Relaxed structures from a DFT study of a free-standing (100) film of 2 cation layers cut from polar orthorhombic (Pca21) ZrO2; polar axis c, with 2 × (O replaced by 2 F) on each face per 26 Å² cell

They can include metastable forms, forms that only their symmetry keeps from distorting, and reference structures, such as a clean host or a free molecule. Many lattices were held, and may come from another functional. Learned potentials proposed many of the starting structures, and made any amorphous part.

A film (8 F, 4 O and 4 Zr atoms), relaxed in r2SCAN+rVV10:
16
Lattice="5.0622 0 0 0 5.0847 0 0 0 20.4" pbc="T T F"
F 0.429 3.432 6.984
F 2.71 2.454 7.715
F 2.973 4.991 7.773
F 0.451 0.664 8.318
Zr 1.376 3.8 8.585
Zr 3.688 1.294 9.133
O 4.727 3.147 9.562
O 2.324 0.01 10.185
O 2.324 2.552 10.216
O 4.727 0.605 10.838
Zr 3.688 3.836 11.267
Zr 1.376 1.258 11.815
F 0.451 3.206 12.083
F 2.971 2.452 12.629
F 2.714 5 12.685
F 0.43 0.888 13.416
